Relaxed structures: Fd-3m ZnRh2O4(100) on P4/nmm SrHCl(001)

1 cell of ZnRh2O4(100) on 2 of SrHCl(001), with [01-1] along [110]; the film is strained by −4.0% and −4.0% in the plane and +4.4% along its normal. The learned potential PET-MAD placed the film on the substrate, for up to three pairs of terminations. DFT then relaxed up to 6 Å on each side of the interface, with the rest of the substrate held and the rest of the film rigid, and the same atoms of each slab alone.

The interface (12 Cl, 12 H, 44 O, 22 Rh, 12 Sr and 11 Zn atoms), relaxed in r2SCAN+rVV10:
113
Lattice="4.0846 4.0846 0 -4.0846 4.0846 0 0 0 60.48" pbc="T T F"
Cl -2.04 4.09 7.691
Cl 2.045 4.09 7.691
Sr 0.003 2.045 8.804
Sr 0.003 6.13 8.804
H 0.001 0.001 10.209
H -2.044 2.044 10.208
H 2.04 2.044 10.208
H 0.001 4.086 10.209
Sr -2.043 4.087 11.604
Sr 2.041 4.087 11.604
Cl 0 2.042 12.656
Cl 0 6.127 12.656
Cl -2.042 4.085 14.712
Cl 2.042 4.085 14.712
Sr 0 2.042 15.746
Sr 0 6.127 15.746
H 0 0 17.155
H -2.042 2.042 17.155
H 2.042 2.042 17.155
H 0 4.085 17.155
Sr -2.042 4.085 18.563
Sr 2.042 4.085 18.563
Cl 0 2.042 19.598
Cl 0 6.127 19.598
Cl -2.042 4.085 21.654
Cl 2.042 4.085 21.654
Sr -0.007 2.045 22.693
Sr -0.016 6.122 22.674
H -2.06 2.073 24.085
H -0.04 4.088 24.087
H -2.061 6.105 24.071
H 0.006 8.149 24.111
Sr 2.022 4.117 25.432
Sr -2.073 4.079 25.553
Cl -0.11 6.159 26.386
Cl 0.053 2.065 26.582
O 1.885 4.53 27.866
Rh 0.029 4.687 28.185
O -1.762 4.161 28.321
Zn 2.951 4.739 29.325
O 0.081 4.013 30.146
Rh -1.942 4.028 30.244
O -1.895 6.013 30.241
Rh 0.082 5.998 30.315
O -1.971 1.996 30.49
O -3.954 3.966 30.459
Zn 1.14 2.942 31.44
O -2.015 4.029 32.33
O 0.082 6.152 32.374
Rh -1.99 2.019 32.524
Rh -4.027 4.06 32.522
O 0.014 1.99 32.709
O 2.122 4.09 32.705
Zn -0.991 5.079 33.623
O 0.015 0.018 34.577
O -1.973 1.996 34.576
Rh 0.042 2.028 34.741
Rh 2.084 4.069 34.742
O 2.058 2.06 34.908
O 0.067 4.038 34.907
Zn -3.02 3.047 35.852
O 0.074 2.057 36.797
O 2.05 4.043 36.796
Rh 0.04 4.072 36.962
Rh -2.001 6.114 36.962
O -1.97 4.099 37.129
O 0.009 6.087 37.129
Zn -0.979 1.007 38.071
O 0.015 4.102 39.018
O -1.973 6.08 39.017
Rh -2.001 4.069 39.183
Rh 0.042 6.112 39.182
O -2.027 2.06 39.35
O -4.017 4.038 39.349
Zn 1.065 3.047 40.293
O -2.035 4.043 41.237
O 0.074 6.142 41.238
Rh -2.001 2.029 41.403
Rh -4.045 4.072 41.403
O 0.009 2.003 41.57
O 2.115 4.099 41.57
Zn -0.979 5.091 42.512
O 0.015 0.018 43.459
O -1.973 1.996 43.458
Rh 0.042 2.028 43.623
Rh 2.084 4.069 43.624
O 2.058 2.06 43.791
O 0.067 4.038 43.79
Zn -3.02 3.047 44.734
O 0.074 2.057 45.679
O 2.05 4.043 45.679
Rh 0.04 4.072 45.845
Rh -2.001 6.114 45.845
O -1.97 4.099 46.011
O 0.009 6.087 46.011
Zn -0.991 1.013 46.96
O 0.004 4.106 47.887
O -1.977 6.087 47.885
Rh -2.007 4.069 48.072
Rh 0.041 6.113 48.06
O -2.032 2.067 48.223
O -4 4.031 48.208
Zn 0.936 2.946 49.153
O 0.022 6.115 50.085
O -2.106 4.005 50.155
Rh 4.027 4.053 50.298
Rh 2.05 6.063 50.336
O -0.046 1.942 50.417
O 2.063 4.038 50.41
Zn -1.24 5.225 51.302
O 1.99 5.721 52.229
Rh 2.375 3.927 52.395
O -1.486 6.227 52.806

The strained slab of Fd-3m ZnRh2O4(100) alone (44 O, 22 Rh and 11 Zn atoms), relaxed in r2SCAN+rVV10:
77
Lattice="4.0846 4.0846 0 -4.0846 4.0846 0 0 0 38.4" pbc="T T F"
O 1.869 4.552 6.725
Rh 0.069 4.339 7.087
O -1.74 3.958 7.274
Zn 2.907 4.738 8.213
O 0.054 4.002 9.056
O -1.942 5.971 9.127
Rh -1.987 3.995 9.154
Rh 0.035 5.969 9.221
O 2.075 6.055 9.412
O 0.083 8.028 9.356
Zn 1.127 2.898 10.357
O -2.066 4.02 11.262
O 0.043 6.136 11.26
Rh 2.053 6.09 11.436
Rh 0.012 8.13 11.426
O -0.028 1.974 11.615
O 2.074 4.072 11.609
Zn -1.028 5.063 12.536
O 4.061 4.086 13.485
O 2.073 6.064 13.484
Rh 0.004 2.011 13.649
Rh 2.045 4.053 13.65
O 2.019 2.044 13.817
O 0.029 4.022 13.816
Zn 1.026 7.115 14.76
O 0.035 2.041 15.705
O 2.011 4.027 15.705
Rh 0.001 4.056 15.87
Rh -2.039 6.097 15.871
O -2.009 4.083 16.037
O -0.03 6.071 16.038
Zn 3.067 5.075 16.98
O -0.024 4.086 17.927
O -2.011 6.064 17.925
Rh -2.039 4.053 18.091
Rh 0.004 6.096 18.09
O 2.019 6.128 18.258
O 0.029 8.107 18.257
Zn 1.026 3.031 19.201
O -2.073 4.027 20.146
O 0.035 6.126 20.146
Rh 2.045 6.097 20.312
Rh 0.001 8.14 20.312
O -0.03 1.986 20.479
O 2.076 4.083 20.478
Zn -1.018 5.075 21.421
O 4.061 4.086 22.368
O 2.073 6.064 22.366
Rh 0.004 2.011 22.532
Rh 2.045 4.053 22.532
O 2.019 2.044 22.699
O 0.029 4.022 22.698
Zn 1.026 7.115 23.643
O 0.035 2.041 24.588
O 2.011 4.027 24.587
Rh 0.001 4.056 24.753
Rh -2.039 6.097 24.753
O -2.009 4.083 24.919
O -0.03 6.071 24.92
Zn 3.055 5.082 25.869
O -0.034 4.089 26.795
O -2.016 6.07 26.794
Rh -2.045 4.053 26.98
Rh 0.002 6.097 26.968
O 2.014 6.135 27.131
O 0.046 8.1 27.116
Zn 0.897 2.929 28.061
O -0.017 6.099 28.993
O -2.144 3.988 29.063
Rh 3.988 4.036 29.207
Rh 2.011 6.047 29.244
O -0.084 1.926 29.326
O 2.025 4.021 29.318
Zn -1.279 5.209 30.21
O 1.951 5.705 31.138
Rh 2.336 3.911 31.304
O -1.524 6.21 31.715
